Relaxed structures: Pm-3m FeCo(110) on C2/m Y2Si2O7(110)

5 cells of FeCo(110) on 2 of Y2Si2O7(110), with [1-11] along [001]; the film is strained by −2.4% and −4.1% in the plane and +3.6% along its normal. The learned potential PET-MAD placed the film on the substrate, for up to three pairs of terminations. DFT then relaxed up to 6 Å on each side of the interface, with the rest of the substrate held and the rest of the film rigid, and the same atoms of each slab alone.

The strained slab of Pm-3m FeCo(110) alone (30 Co and 30 Fe atoms), relaxed in r2SCAN+rVV10:
60
Lattice="4.7177 0 0 -1.3984 11.2112 0 0 0 24" pbc="T T F"
Fe -0.018 1.476 6.911
Fe 1.589 3.718 6.911
Fe 3.197 5.96 6.911
Fe 0.086 8.203 6.911
Fe 1.694 10.445 6.911
Co 2.341 1.476 7.047
Co 3.948 3.718 7.047
Co 0.838 5.96 7.047
Co 2.445 8.203 7.047
Co -0.665 10.445 7.047
Fe 1.537 0.355 8.974
Co 3.896 0.355 8.981
Co 0.786 2.597 8.981
Fe 3.144 2.597 8.974
Fe 0.034 4.839 8.974
Co 2.393 4.839 8.981
Co -0.717 7.081 8.981
Fe 1.641 7.081 8.974
Co 0.89 9.324 8.981
Fe 3.249 9.324 8.974
Fe -0.018 1.476 11.008
Co 2.341 1.476 11.012
Fe 1.589 3.718 11.008
Co 3.948 3.718 11.012
Co 0.838 5.96 11.012
Fe 3.197 5.96 11.008
Fe 0.086 8.203 11.008
Co 2.445 8.203 11.012
Co -0.665 10.445 11.012
Fe 1.694 10.445 11.008
Fe 1.537 0.355 13.036
Co 3.896 0.355 13.036
Co 0.786 2.597 13.036
Fe 3.144 2.597 13.036
Fe 0.034 4.839 13.036
Co 2.393 4.839 13.036
Co -0.717 7.081 13.036
Fe 1.641 7.081 13.036
Co 0.89 9.324 13.036
Fe 3.249 9.324 13.036
Fe -0.018 1.476 15.108
Co 2.341 1.476 15.108
Fe 1.589 3.718 15.108
Co 3.948 3.718 15.108
Co 0.838 5.96 15.108
Fe 3.197 5.96 15.108
Fe 0.086 8.203 15.108
Co 2.445 8.203 15.108
Co -0.665 10.445 15.108
Fe 1.694 10.445 15.108
Fe 1.537 0.355 17.18
Co 3.896 0.355 17.18
Co 0.786 2.597 17.18
Fe 3.144 2.597 17.18
Fe 0.034 4.839 17.18
Co 2.393 4.839 17.18
Co -0.717 7.081 17.18
Fe 1.641 7.081 17.18
Co 0.89 9.324 17.18
Fe 3.249 9.324 17.18
